Relaxed structures from a DFT study of Ti substituting for Si at the asymmetric 82° grain boundary (-1 3 -2)/(-1 0 1) in C54 TiSi2

They can include metastable forms and reference structures, such as a clean host or a free molecule. Learned potentials proposed many of the starting structures, and made any amorphous part.

A form of the boundary (Si112Ti68), relaxed in r2SCAN:
180
Lattice="8.2465 0 0.004 0.0123 9.7648 -0.0022 1.982 0.948 31.8217" pbc="T T T"
Si 3.467 8.813 0.449
Si 5.55 6.346 0.463
Si 2.75 6.389 0.488
Ti 8.273 6.368 0.489
Si 0.678 8.825 0.513
Ti 6.205 8.807 0.491
Si 0.657 2.15 1.614
Si 3.441 2.105 1.576
Ti 6.149 2.138 1.632
Si 1.413 4.543 1.559
Ti 4.141 4.553 1.583
Si 6.876 4.573 1.647
Si 7.564 0.242 2.504
Si 1.487 7.472 2.485
Ti 4.198 7.519 2.522
Ti 2.044 0.234 2.558
Si 4.803 0.204 2.615
Si 6.897 7.509 2.582
Si 7.562 3.237 3.706
Ti 2.018 3.276 3.675
Si 2.828 5.75 3.696
Ti 8.321 5.661 3.703
Si 4.731 3.355 3.814
Si 5.575 5.81 3.923
Ti 8.367 8.643 4.433
Si 2.923 8.684 4.489
Ti 6.148 1.349 4.648
Si 5.701 8.563 4.607
Si 0.702 1.311 4.779
Si 3.38 1.399 4.778
Si 1.541 6.728 5.647
Ti 6.207 4.307 5.881
Ti 3.304 4.459 5.914
Ti 4.114 7.007 5.925
Si 0.52 4.525 6.225
Ti 7.201 6.948 6.266
Ti 1.582 9.164 6.607
Si 7.104 9.61 6.58
Si 7.577 2.297 6.707
Ti 4.421 9.623 6.669
Si 4.758 2.363 6.794
Ti 2.007 2.319 6.893
Si 5.059 5.648 7.91
Ti 2.116 5.71 8.096
Si 3.435 7.909 8.49
Si 2.677 0.589 8.61
Si 3.474 3.451 8.585
Ti 6.136 8.206 8.621
Si 5.627 0.935 8.716
Ti 8.26 0.864 8.719
Si 8.752 3.412 8.734
Ti 7.605 5.698 8.668
Si 0.567 7.997 8.698
Ti 6.172 3.346 8.755
Ti 2.053 2.17 10.577
Ti 4.165 4.652 10.642
Ti 4.102 9.486 10.587
Si 4.823 2.174 10.736
Si 1.394 4.653 10.652
Ti 2.061 7.063 10.672
Si 4.794 7.082 10.705
Si 1.293 9.456 10.715
Si 6.898 9.494 10.733
Si 7.49 2.146 10.774
Si 6.9 4.56 10.849
Si 7.432 7.074 10.793
Si 3.38 0.97 12.749
Si 2.76 3.415 12.74
Ti 6.158 1.008 12.813
Si 8.953 1.005 12.791
Si 5.428 3.443 12.825
Ti 8.233 3.451 12.806
Si 3.361 5.857 12.773
Ti 6.133 5.894 12.831
Si 8.934 5.894 12.781
Si 2.739 8.311 12.772
Si 5.441 8.341 12.783
Ti 8.215 8.336 12.811
Ti 2.038 4.705 14.837
Ti 4.098 7.151 14.85
Si 1.312 2.269 14.871
Ti 4.084 2.265 14.854
Si 6.875 2.281 14.892
Si 4.812 4.707 14.883
Si 7.493 4.719 14.891
Si 1.313 7.15 14.873
Si 6.888 7.172 14.883
Ti 2.045 9.594 14.853
Si 4.824 9.597 14.871
Si 7.503 9.613 14.887
Si 2.753 1.093 16.934
Si 5.432 1.109 16.95
Si 3.369 3.533 16.938
Si 8.943 3.556 16.948
Si 2.763 5.986 16.93
Si 5.444 5.999 16.938
Si 3.381 8.424 16.929
Si 8.944 8.437 16.949
Ti 8.211 1.112 16.968
Ti 6.158 3.554 16.971
Ti 8.218 6 16.984
Ti 6.172 8.44 16.967
Ti 2.041 2.369 19.01
Si 4.815 2.365 19.038
Si 7.517 2.395 19.049
Si 1.322 4.812 19.04
Ti 4.123 4.812 18.99
Si 6.895 4.849 19.048
Ti 2.023 7.254 19.015
Si 4.828 7.262 18.996
Si 1.303 9.701 19.03
Ti 4.098 9.698 19.008
Si 7.496 7.291 19.081
Si 6.876 9.736 19.072
Si 2.824 3.631 21.028
Si 3.356 6.146 20.972
Si 2.766 8.559 21.047
Si 3.358 1.212 21.088
Si 8.963 1.25 21.106
Si 5.462 3.623 21.116
Ti 8.195 3.643 21.149
Si 5.433 8.532 21.085
Ti 6.154 1.22 21.234
Ti 6.091 6.054 21.178
Si 8.862 6.053 21.169
Ti 8.203 8.536 21.244
Si 1.442 2.708 23.119
Si 1.504 7.293 23.087
Ti 4.084 7.36 23.066
Ti 1.996 9.842 23.102
Si 4.629 9.771 23.105
Ti 4.12 2.5 23.2
Ti 2.651 5.007 23.153
Si 6.782 7.255 23.236
Si 7.579 10.117 23.211
Si 6.821 2.796 23.331
Ti 8.14 4.995 23.725
Si 5.198 5.058 23.911
Ti 8.249 8.386 24.928
Si 5.498 8.343 25.027
Si 2.679 8.409 25.114
Si 3.153 1.096 25.241
Ti 5.835 1.083 25.152
Ti 8.674 1.541 25.214
Ti 3.055 3.757 25.555
Si 9.736 6.18 25.595
Ti 6.142 3.698 25.896
Ti 6.952 6.247 25.907
Ti 4.049 6.399 25.94
Si 8.715 3.978 26.173
Si 6.876 9.306 27.043
Si 9.554 9.394 27.042
Si 4.555 2.143 27.214
Ti 4.108 9.357 27.173
Si 7.333 2.022 27.332
Ti 1.89 2.063 27.388
Si 4.681 4.896 27.898
Si 5.525 7.351 28.007
Ti 1.936 5.044 28.118
Si 7.428 4.956 28.125
Ti 8.238 7.43 28.146
Si 2.694 7.468 28.115
Si 3.359 3.197 29.239
Si 5.454 10.501 29.206
Ti 6.058 3.187 29.299
Si 8.769 3.233 29.336
Si 2.692 10.464 29.317
Ti 8.212 10.472 29.263
Si 3.38 6.132 30.174
Ti 6.115 6.153 30.238
Ti 4.107 8.567 30.189
Si 6.815 8.601 30.245
Si 9.599 8.556 30.207
Si 8.843 6.163 30.262
Ti 4.052 1.898 31.33
Si 9.578 1.88 31.308
Ti 1.983 4.337 31.332
Si 7.506 4.317 31.333
Si 6.789 1.893 31.372
Si 4.706 4.36 31.357

A form of the boundary (Si112Ti68), relaxed in r2SCAN:
180
Lattice="8.2465 0 -0.0025 0.0123 9.7648 -0.0071 2.0222 1.0659 31.6975" pbc="T T T"
Si 5.526 6.342 0.457
Si 2.76 6.386 0.514
Ti 8.264 6.374 0.483
Si 0.686 8.823 0.498
Si 3.475 8.804 0.464
Ti 6.189 8.813 0.481
Si 0.669 2.144 1.635
Si 3.439 2.105 1.554
Ti 6.172 2.125 1.598
Si 1.408 4.544 1.577
Ti 4.123 4.554 1.628
Si 6.865 4.572 1.641
Si 7.586 0.216 2.467
Si 1.485 7.493 2.464
Ti 2.062 0.212 2.588
Si 4.784 0.216 2.593
Ti 4.181 7.506 2.573
Si 6.864 7.541 2.556
Ti 8.261 5.759 3.615
Ti 2.102 3.281 3.683
Si 4.783 3.291 3.746
Si 5.554 5.674 3.698
Si 7.622 3.332 3.774
Si 2.598 5.904 4.052
Ti 8.407 8.627 4.431
Ti 6.208 1.357 4.532
Si 3.479 1.28 4.621
Si 2.829 8.559 4.642
Si 5.58 8.667 4.57
Si 0.664 1.376 4.658
Si 3.417 4.366 5.793
Ti 6.088 4.417 5.885
Si 7.255 6.76 5.931
Ti 0.712 4.554 6.025
Ti 4.431 6.849 6.016
Ti 1.611 7.161 6.491
Si 4.877 2.303 6.641
Si 7.554 2.343 6.596
Ti 7.047 9.415 6.56
Si 1.382 9.671 6.631
Ti 4.067 9.618 6.746
Ti 2.149 2.33 6.849
Ti 2.557 5.127 8.282
Si 5.271 5.725 8.377
Ti 7.909 5.905 8.439
Si 3.528 7.615 8.409
Si 8.784 3.495 8.532
Si 5.643 0.862 8.573
Si 8.743 8.32 8.593
Si 2.578 0.651 8.68
Ti 8.215 1.017 8.696
Si 3.722 2.93 8.732
Ti 6.24 3.372 8.676
Ti 6.105 8.168 8.674
Ti 4.08 9.445 10.475
Ti 2.02 2.256 10.567
Ti 4.116 4.597 10.642
Si 1.322 4.724 10.616
Ti 2.051 7.105 10.557
Si 1.302 9.523 10.643
Si 4.868 2.128 10.728
Si 7.465 2.24 10.729
Si 6.889 4.687 10.696
Si 4.832 7.029 10.655
Si 7.493 7.109 10.676
Si 6.898 9.548 10.69
Si 3.369 1.005 12.668
Si 8.963 1.069 12.744
Si 2.772 3.474 12.704
Ti 8.239 3.518 12.731
Si 3.368 5.909 12.712
Si 8.954 5.958 12.723
Si 2.755 8.336 12.695
Si 5.437 8.372 12.728
Ti 8.223 8.386 12.742
Ti 6.178 1.046 12.766
Si 5.435 3.497 12.763
Ti 6.163 5.941 12.751
Si 1.317 2.32 14.814
Ti 4.092 2.31 14.786
Si 6.887 2.336 14.834
Ti 2.037 4.761 14.792
Si 4.816 4.756 14.826
Si 7.498 4.776 14.822
Si 1.321 7.207 14.81
Ti 4.1 7.2 14.787
Si 6.888 7.227 14.82
Ti 2.054 9.644 14.781
Si 4.833 9.642 14.809
Si 7.516 9.658 14.83
Si 2.755 1.15 16.869
Si 5.438 1.166 16.89
Ti 8.218 1.164 16.918
Si 3.384 3.581 16.879
Ti 6.172 3.608 16.912
Si 8.951 3.6 16.889
Si 2.773 6.032 16.877
Ti 8.235 6.046 16.907
Si 5.455 6.051 16.872
Si 3.385 8.472 16.864
Ti 6.179 8.498 16.913
Si 8.954 8.488 16.885
Ti 4.108 4.867 18.947
Si 4.837 7.311 18.936
Ti 4.093 9.761 18.932
Ti 2.048 2.421 18.957
Si 4.834 2.436 18.971
Si 7.516 2.472 19.004
Si 1.318 4.85 18.976
Si 6.903 4.898 18.987
Ti 2.032 7.29 18.968
Si 7.499 7.334 18.995
Si 1.309 9.739 18.955
Si 6.902 9.803 19.03
Si 3.373 1.26 21.009
Si 2.779 3.699 21.023
Si 5.439 3.779 21.044
Si 3.383 6.121 21.003
Si 2.806 8.568 20.97
Si 5.403 8.679 20.971
Si 8.97 1.285 21.056
Ti 8.22 3.703 21.142
Si 8.95 6.084 21.083
Ti 6.155 6.211 21.057
Ti 8.251 8.552 21.132
Ti 6.192 1.363 21.224
Ti 4.166 2.64 23.025
Ti 4.032 7.436 23.023
Si 6.549 7.878 22.967
Ti 2.057 9.79 23.003
Si 7.694 10.157 23.019
Si 1.528 2.488 23.106
Si 4.629 9.946 23.126
Si 1.487 7.312 23.167
Si 6.743 3.193 23.29
Ti 2.362 4.903 23.26
Si 5 5.083 23.322
Ti 7.714 5.681 23.417
Ti 8.122 8.478 24.85
Ti 6.205 1.189 24.953
Si 8.89 1.137 25.068
Ti 3.225 1.393 25.139
Si 2.717 8.465 25.103
Si 5.394 8.505 25.058
Ti 8.661 3.646 25.207
Ti 5.841 3.959 25.682
Ti 9.56 6.254 25.673
Si 3.016 4.048 25.768
Ti 4.183 6.391 25.813
Si 6.854 6.441 25.906
Si 9.608 9.432 27.041
Si 4.691 2.141 27.129
Si 7.442 2.248 27.057
Si 6.792 9.528 27.078
Ti 4.064 9.451 27.167
Ti 1.864 2.181 27.268
Si 7.673 4.903 27.646
Si 2.65 7.476 27.925
Si 4.717 5.134 28.001
Si 5.488 7.517 27.953
Ti 8.17 7.526 28.016
Ti 2.011 5.048 28.083
Si 3.407 3.267 29.143
Ti 6.09 3.302 29.126
Si 5.487 10.591 29.106
Ti 8.209 10.595 29.111
Si 8.786 3.315 29.234
Si 2.686 10.592 29.232
Si 3.406 6.236 30.058
Ti 6.149 6.254 30.071
Si 8.864 6.263 30.122
Ti 4.1 8.682 30.101
Si 6.832 8.703 30.145
Si 9.603 8.664 30.064
Ti 4.082 1.995 31.218
Si 6.796 2.004 31.235
Si 9.585 1.985 31.201
Ti 2.008 4.433 31.215
Si 7.511 4.422 31.185
Si 4.745 4.466 31.242

A form of the boundary (Si112Ti68), relaxed in r2SCAN:
180
Lattice="8.2465 0 0.0079 0.0123 9.7648 0.0063 2.3129 0.9751 31.7277" pbc="T T T"
Si 5.533 6.341 0.471
Si 2.749 6.386 0.506
Ti 8.262 6.373 0.483
Si 0.682 8.82 0.514
Si 3.469 8.807 0.456
Ti 6.2 8.808 0.483
Si 3.462 2.093 1.539
Si 0.664 2.147 1.62
Ti 6.18 2.127 1.602
Si 1.395 4.54 1.564
Ti 4.124 4.56 1.64
Si 6.876 4.579 1.674
Si 7.572 0.239 2.475
Si 1.465 7.488 2.494
Ti 4.158 7.49 2.547
Ti 2.065 0.23 2.581
Si 4.813 0.198 2.601
Si 6.878 7.542 2.58
Ti 2.16 3.244 3.632
Si 7.668 3.281 3.734
Ti 8.28 5.755 3.687
Si 4.848 3.304 3.756
Si 2.683 5.739 3.839
Si 5.6 5.781 3.831
Ti 8.35 8.716 4.427
Si 2.91 8.618 4.517
Ti 6.225 1.338 4.608
Si 5.612 8.572 4.572
Si 3.477 1.288 4.702
Si 0.798 1.403 4.746
Si 3.518 4.297 5.765
Ti 6.19 4.323 5.848
Si 1.32 6.836 5.923
Ti 0.785 4.367 5.956
Ti 4.064 6.883 5.985
Ti 6.968 7.02 6.151
Ti 1.608 9.314 6.571
Si 7.138 9.659 6.57
Si 7.718 2.267 6.693
Ti 4.487 9.629 6.705
Si 4.915 2.362 6.778
Ti 2.247 2.279 6.875
Ti 2.461 5.572 8.1
Si 5.326 5.787 8.061
Ti 7.951 5.784 8.514
Si 3.594 7.88 8.469
Si 2.79 0.555 8.617
Si 0.736 3.445 8.576
Ti 6.343 8.251 8.606
Ti 8.422 0.888 8.715
Si 5.796 0.97 8.684
Si 3.729 3.323 8.662
Ti 6.406 3.413 8.654
Si 0.819 8.075 8.704
Ti 2.202 2.18 10.55
Ti 4.287 9.497 10.541
Si 1.539 4.676 10.592
Ti 4.3 4.667 10.637
Ti 2.253 7.072 10.635
Si 4.988 7.074 10.608
Si 4.981 2.196 10.675
Si 7.647 2.199 10.716
Si 7.069 4.639 10.739
Si 7.626 7.08 10.718
Si 1.478 9.472 10.712
Si 7.085 9.516 10.705
Si 3.552 1.003 12.698
Si 2.925 3.452 12.692
Ti 8.399 3.483 12.74
Si 3.538 5.897 12.734
Si 9.112 5.918 12.73
Si 2.927 8.34 12.732
Si 5.605 8.359 12.727
Ti 6.334 1.033 12.764
Si 9.122 1.035 12.755
Si 5.596 3.474 12.76
Ti 6.31 5.916 12.764
Ti 8.387 8.355 12.77
Si 1.486 2.3 14.826
Ti 4.262 2.295 14.804
Si 7.048 2.308 14.839
Ti 2.211 4.734 14.798
Si 4.987 4.736 14.832
Si 7.67 4.746 14.834
Si 1.488 7.178 14.824
Ti 4.272 7.181 14.81
Si 7.057 7.195 14.831
Ti 2.216 9.622 14.806
Si 4.998 9.624 14.819
Si 7.674 9.635 14.84
Si 2.928 1.125 16.885
Si 5.604 1.137 16.905
Ti 8.386 1.138 16.919
Si 3.545 3.565 16.894
Ti 6.33 3.58 16.915
Si 9.114 3.582 16.9
Si 2.932 6.014 16.891
Si 5.615 6.024 16.893
Ti 8.391 6.026 16.927
Si 3.554 8.452 16.886
Ti 6.34 8.465 16.921
Si 9.116 8.461 16.899
Ti 2.215 2.405 18.955
Si 4.997 2.401 18.998
Si 7.675 2.421 18.993
Si 1.49 4.842 18.995
Ti 4.292 4.844 18.961
Si 7.064 4.863 18.991
Ti 2.203 7.277 18.985
Si 5.006 7.287 18.965
Si 7.677 7.308 19.033
Si 1.48 9.725 18.97
Ti 4.268 9.727 18.961
Si 7.05 9.757 19.027
Si 3.517 1.244 21.02
Si 9.124 1.289 21.013
Si 2.976 3.681 21.006
Si 3.533 6.121 20.986
Si 2.955 8.562 21.009
Si 5.621 8.565 21.05
Si 5.614 3.686 21.117
Ti 8.349 3.688 21.089
Ti 6.302 6.093 21.088
Si 9.063 6.084 21.133
Ti 6.315 1.263 21.184
Ti 8.4 8.58 21.175
Si 9.783 2.686 23.021
Si 4.806 9.791 23.041
Ti 2.18 9.872 23.01
Ti 4.259 2.509 23.119
Ti 4.196 7.347 23.071
Si 9.866 7.316 23.149
Si 6.873 7.437 23.063
Si 7.812 10.206 23.108
Ti 2.651 4.976 23.211
Si 7.008 2.881 23.255
Ti 8.141 5.188 23.625
Si 5.276 4.973 23.664
Ti 8.355 8.481 24.849
Si 5.687 8.398 24.947
Ti 6.115 1.131 25.02
Si 2.884 8.494 25.032
Si 3.464 1.102 25.155
Ti 8.994 1.446 25.154
Ti 3.634 3.74 25.574
Ti 6.538 3.877 25.74
Si 9.282 3.924 25.802
Ti 9.817 6.393 25.769
Ti 4.412 6.437 25.877
Si 7.084 6.463 25.959
Si 9.804 9.358 26.979
Si 7.125 9.472 27.023
Ti 4.377 9.422 27.117
Si 7.692 2.142 27.208
Si 4.99 2.188 27.152
Ti 2.252 2.045 27.298
Si 5.002 4.979 27.894
Si 7.919 5.021 27.886
Ti 2.322 5.006 28.038
Si 2.934 7.479 27.991
Si 5.754 7.457 27.968
Ti 8.442 7.516 28.093
Si 3.724 3.218 29.145
Ti 8.537 10.531 29.144
Si 5.789 10.563 29.124
Ti 6.444 3.27 29.178
Si 9.137 3.273 29.231
Si 3.03 10.521 29.25
Si 3.726 6.181 30.051
Ti 6.478 6.2 30.085
Ti 4.422 8.633 30.123
Si 9.938 8.613 30.105
Si 9.207 6.22 30.161
Si 7.14 8.667 30.186
Si 9.92 1.94 31.211
Ti 4.402 1.953 31.242
Ti 2.34 4.388 31.241
Si 7.853 4.375 31.218
Si 7.132 1.954 31.268
Si 5.069 4.419 31.254

A form of the boundary (Si112Ti68), relaxed in r2SCAN:
180
Lattice="8.2465 0 -0.0007 0.0123 9.7648 -0.0068 2.115 1.2193 31.7664" pbc="T T T"
Si 5.533 6.343 0.458
Si 2.751 6.395 0.528
Ti 8.263 6.376 0.48
Si 0.687 8.825 0.5
Si 3.475 8.81 0.465
Ti 6.196 8.814 0.486
Si 0.681 2.138 1.627
Si 3.449 2.099 1.551
Ti 6.178 2.117 1.592
Ti 4.131 4.547 1.613
Si 1.399 4.552 1.578
Si 6.876 4.564 1.642
Si 7.593 0.216 2.491
Si 1.441 7.507 2.493
Ti 2.066 0.209 2.567
Si 4.8 0.195 2.582
Ti 4.152 7.498 2.563
Si 6.866 7.553 2.561
Ti 2.103 3.296 3.668
Si 4.785 3.272 3.729
Si 5.527 5.654 3.659
Ti 8.227 5.785 3.663
Si 7.617 3.352 3.793
Si 2.564 5.906 4.038
Ti 8.364 8.684 4.524
Si 3.451 1.296 4.587
Ti 6.219 1.34 4.561
Si 0.706 1.423 4.639
Si 2.806 8.565 4.617
Si 5.639 8.618 4.558
Si 3.443 4.352 5.731
Ti 6.122 4.465 5.878
Ti 4.398 6.812 5.878
Ti 0.778 4.644 6.075
Si 7.262 6.862 6.084
Si 4.855 2.381 6.621
Si 7.607 2.442 6.579
Ti 1.736 7.225 6.64
Ti 4.255 9.641 6.561
Si 1.263 9.736 6.571
Si 6.96 9.735 6.56
Ti 2.145 2.321 6.82
Ti 2.724 5.05 8.268
Si 5.423 5.813 8.306
Si 3.694 7.543 8.332
Ti 8.04 5.935 8.498
Si 5.505 0.981 8.646
Si 0.609 3.499 8.558
Ti 6.196 8.31 8.571
Ti 2.63 9.92 8.643
Ti 8.139 1.048 8.683
Ti 6.24 3.443 8.678
Si 8.805 8.338 8.671
Si 3.713 2.741 8.792
Ti 2.156 7.215 10.523
Ti 2.041 2.304 10.622
Ti 4.181 4.668 10.64
Si 1.398 4.804 10.599
Si 7.519 2.306 10.749
Si 6.962 4.745 10.698
Si 4.908 7.123 10.665
Si 7.567 7.176 10.676
Ti 4.177 9.541 10.716
Si 6.944 9.602 10.711
Si 4.889 2.232 10.836
Si 1.348 9.63 10.769
Si 2.814 3.559 12.73
Ti 8.297 3.607 12.744
Si 3.441 5.986 12.729
Si 9.028 6.041 12.733
Si 3.381 1.099 12.772
Ti 6.21 1.117 12.797
Si 8.986 1.153 12.8
Si 5.511 3.586 12.814
Ti 6.233 6.013 12.761
Si 2.807 8.415 12.755
Si 5.48 8.444 12.774
Ti 8.273 8.463 12.751
Ti 4.147 2.401 14.837
Ti 2.098 4.846 14.819
Si 7.564 4.849 14.849
Si 1.364 7.281 14.836
Ti 4.145 7.274 14.831
Si 6.935 7.284 14.849
Ti 2.089 9.722 14.839
Si 1.373 2.41 14.859
Si 6.942 2.406 14.86
Si 4.869 4.844 14.852
Si 4.879 9.721 14.851
Si 7.553 9.721 14.854
Si 2.818 1.241 16.913
Si 5.492 1.241 16.916
Ti 8.281 1.24 16.928
Si 3.436 3.678 16.918
Ti 6.226 3.688 16.936
Si 9.007 3.681 16.931
Si 2.807 6.113 16.918
Si 5.502 6.118 16.916
Ti 8.273 6.116 16.948
Si 3.429 8.556 16.908
Ti 6.224 8.561 16.93
Si 8.998 8.552 16.909
Ti 2.098 2.499 19.017
Si 4.891 2.518 18.993
Si 7.564 2.547 19.013
Si 1.343 4.921 19.035
Ti 4.138 4.949 19.007
Si 6.93 4.976 19.039
Ti 2.074 7.355 19.023
Si 4.859 7.376 18.953
Si 7.557 7.403 19.037
Si 1.385 9.809 18.968
Ti 4.161 9.845 18.97
Si 6.99 9.862 18.996
Si 5.482 8.73 20.931
Si 9.023 1.332 20.998
Si 2.852 8.656 21.018
Si 3.427 1.36 21.056
Ti 6.194 1.421 21.051
Si 2.804 3.786 21.091
Si 5.463 3.839 21.102
Si 3.409 6.217 21.069
Ti 6.19 6.294 21.127
Ti 8.33 8.658 21.145
Ti 8.215 3.747 21.244
Si 8.973 6.158 21.168
Si 6.658 8.221 22.975
Ti 7.741 1.042 23.124
Si 1.566 2.624 23.097
Ti 4.131 7.519 23.089
Ti 2.232 9.914 23.085
Si 4.866 9.981 23.121
Ti 4.175 2.652 23.197
Si 9.762 7.463 23.209
Ti 2.331 5.027 23.269
Si 6.677 3.419 23.436
Si 4.948 5.149 23.461
Ti 7.647 5.912 23.5
Ti 8.226 8.641 24.948
Ti 8.635 3.737 25.128
Si 5.516 8.581 25.146
Si 3.411 1.227 25.207
Si 9.108 1.225 25.196
Ti 6.116 1.321 25.206
Si 2.764 8.52 25.189
Si 3.109 4.1 25.683
Ti 9.593 6.318 25.693
Ti 5.973 4.15 25.889
Ti 4.249 6.497 25.89
Si 6.928 6.61 26.036
Si 7.565 2.397 27.15
Si 9.665 9.539 27.129
Ti 2.007 2.278 27.243
Si 4.732 2.344 27.209
Ti 4.152 9.622 27.206
Si 6.92 9.666 27.18
Si 7.807 5.056 27.73
Si 2.754 7.61 27.974
Si 5.586 7.69 28.038
Ti 2.144 5.177 28.104
Si 4.844 5.308 28.108
Ti 8.268 7.666 28.1
Si 3.505 3.409 29.206
Ti 6.219 3.464 29.204
Si 5.571 10.766 29.186
Ti 8.305 10.753 29.2
Si 8.93 3.455 29.275
Si 2.778 10.746 29.276
Si 3.495 6.398 30.126
Si 9.69 8.824 30.141
Ti 6.24 6.415 30.154
Si 8.972 6.41 30.19
Ti 4.193 8.845 30.175
Si 6.922 8.863 30.217
Si 7.62 4.567 31.239
Ti 4.175 2.148 31.281
Si 9.684 2.137 31.267
Si 6.896 2.152 31.302
Ti 2.108 4.586 31.287
Si 4.838 4.619 31.309

A form of the boundary (Si112Ti68), relaxed in r2SCAN:
180
Lattice="8.2465 0 0.0013 0.0123 9.7648 -0.008 2.4874 1.0487 31.7254" pbc="T T T"
Si 3.467 8.806 0.444
Si 5.537 6.349 0.457
Si 2.757 6.386 0.501
Ti 8.276 6.366 0.483
Si 0.682 8.82 0.511
Ti 6.203 8.811 0.48
Si 0.67 2.141 1.624
Si 3.442 2.113 1.587
Ti 6.171 2.135 1.609
Si 1.412 4.547 1.584
Ti 4.147 4.543 1.595
Si 6.875 4.575 1.633
Ti 2.057 0.218 2.542
Si 7.578 0.223 2.499
Si 1.47 7.467 2.503
Ti 4.164 7.54 2.536
Si 4.802 0.224 2.551
Si 6.869 7.506 2.559
Si 7.589 3.249 3.662
Ti 2.042 3.263 3.688
Si 2.819 5.73 3.729
Ti 8.261 5.704 3.749
Si 4.72 3.336 3.834
Si 5.473 5.687 3.766
Ti 8.325 8.599 4.464
Si 2.864 8.718 4.533
Si 5.582 8.677 4.517
Ti 6.193 1.375 4.628
Si 3.422 1.388 4.711
Si 0.711 1.271 4.775
Si 1.53 6.693 5.659
Si 6.806 7.002 5.823
Si 0.705 4.382 5.939
Ti 6.255 4.426 5.887
Ti 4.165 7.031 5.897
Ti 3.365 4.482 6.025
Si 7.118 9.721 6.503
Si 7.605 2.322 6.712
Ti 1.563 9.017 6.717
Ti 4.383 9.709 6.655
Ti 2.052 2.241 6.824
Si 4.748 2.393 6.772
Si 7.436 5.818 7.877
Si 4.795 5.683 8.083
Ti 2.042 5.935 8.129
Si 3.604 7.964 8.405
Ti 6.366 8.162 8.413
Si 2.761 0.618 8.615
Ti 8.391 0.822 8.633
Ti 6.104 3.466 8.643
Si 3.316 3.564 8.621
Si 5.758 0.933 8.671
Ti 8.666 3.754 8.665
Si 0.835 8.122 8.933
Ti 7.896 6.455 10.382
Ti 4.295 9.491 10.538
Ti 2.252 2.193 10.599
Si 1.787 4.745 10.565
Ti 4.379 4.691 10.65
Si 5.261 7.129 10.646
Si 7.767 2.04 10.669
Si 5.023 2.156 10.706
Ti 2.532 7.167 10.689
Si 7.137 9.216 10.657
Si 6.891 4.238 10.83
Si 1.536 9.522 10.753
Si 3.601 1.018 12.712
Ti 6.396 1.007 12.714
Si 3.01 3.474 12.7
Ti 8.489 3.508 12.685
Si 9.215 5.983 12.689
Si 5.712 8.336 12.743
Si 9.177 1.057 12.764
Si 5.619 3.436 12.822
Si 3.642 5.919 12.763
Ti 6.409 5.882 12.764
Si 3.003 8.372 12.797
Ti 8.469 8.377 12.769
Si 1.559 2.326 14.82
Ti 4.325 2.304 14.824
Si 7.115 2.304 14.808
Ti 2.284 4.762 14.789
Si 5.071 4.755 14.839
Si 7.754 4.751 14.812
Si 1.554 7.199 14.823
Ti 4.347 7.198 14.841
Si 7.145 7.204 14.818
Ti 2.284 9.646 14.831
Si 5.064 9.636 14.821
Si 7.749 9.642 14.826
Si 3.002 1.146 16.9
Ti 8.467 1.142 16.895
Si 5.687 1.152 16.905
Si 3.606 3.584 16.908
Ti 6.404 3.589 16.885
Si 9.197 3.588 16.903
Si 2.997 6.036 16.914
Si 5.681 6.033 16.887
Ti 8.467 6.025 16.937
Si 3.636 8.484 16.918
Ti 6.427 8.484 16.902
Si 9.193 8.461 16.906
Si 7.748 2.416 18.929
Si 5.132 7.352 18.904
Ti 2.282 2.411 18.957
Si 5.039 2.451 18.983
Si 1.537 4.804 19.037
Ti 4.342 4.905 18.962
Si 7.109 4.869 18.962
Ti 2.262 7.28 19.041
Si 7.741 7.313 19.026
Si 1.575 9.731 18.962
Ti 4.355 9.781 19.012
Si 7.15 9.77 19.014
Si 3.861 6.55 20.896
Si 9.216 1.266 20.973
Ti 8.219 3.621 21.037
Si 5.728 8.631 21.02
Si 3.614 1.572 21.069
Si 5.491 3.659 21.08
Ti 6.372 6.097 21.076
Ti 8.5 8.595 21.127
Si 2.984 8.747 21.057
Ti 6.456 1.296 21.188
Si 8.965 6.042 21.161
Ti 2.855 4.333 21.343
Si 9.917 2.665 22.793
Ti 2.085 7.034 23.061
Si 7.435 7.223 23.105
Ti 4.648 7.322 23.083
Si 4.993 9.855 23.055
Ti 2.361 9.965 23.093
Si 7.99 10.169 23.11
Ti 4.386 2.625 23.313
Si 7.147 2.823 23.321
Ti 8.71 4.853 23.597
Si 5.956 5.104 23.643
Si 3.315 4.969 23.849
Ti 8.7 8.546 24.902
Ti 9.188 1.771 25.009
Si 6.004 8.395 24.954
Si 3.146 8.465 25.014
Ti 6.368 1.079 25.071
Si 3.633 1.066 25.223
Ti 7.387 6.306 25.701
Ti 6.586 3.756 25.829
Ti 4.496 6.362 25.839
Si 10.046 6.406 25.787
Si 3.945 3.786 25.903
Si 9.222 4.095 26.067
Si 7.33 9.399 27.015
Si 10.041 9.516 26.95
Ti 4.558 9.412 27.098
Si 5.169 2.11 27.209
Si 7.888 2.07 27.193
Ti 2.426 2.188 27.262
Si 6.032 7.452 27.892
Ti 2.49 5.084 27.977
Si 5.278 5.101 27.96
Si 7.932 5.057 27.997
Ti 8.709 7.524 28.038
Si 3.163 7.538 28.064
Ti 6.587 3.248 29.19
Si 3.883 3.281 29.167
Si 9.282 3.321 29.222
Si 3.173 10.565 29.227
Si 5.95 10.564 29.175
Ti 8.695 10.57 29.184
Si 3.876 6.212 30.093
Ti 6.604 6.245 30.131
Si 9.339 6.24 30.142
Si 10.082 8.647 30.102
Ti 4.58 8.652 30.117
Si 7.309 8.675 30.139
Ti 4.549 1.977 31.246
Si 10.07 1.967 31.215
Ti 2.476 4.422 31.243
Si 7.995 4.402 31.225
Si 7.285 1.982 31.282
Si 5.215 4.439 31.269
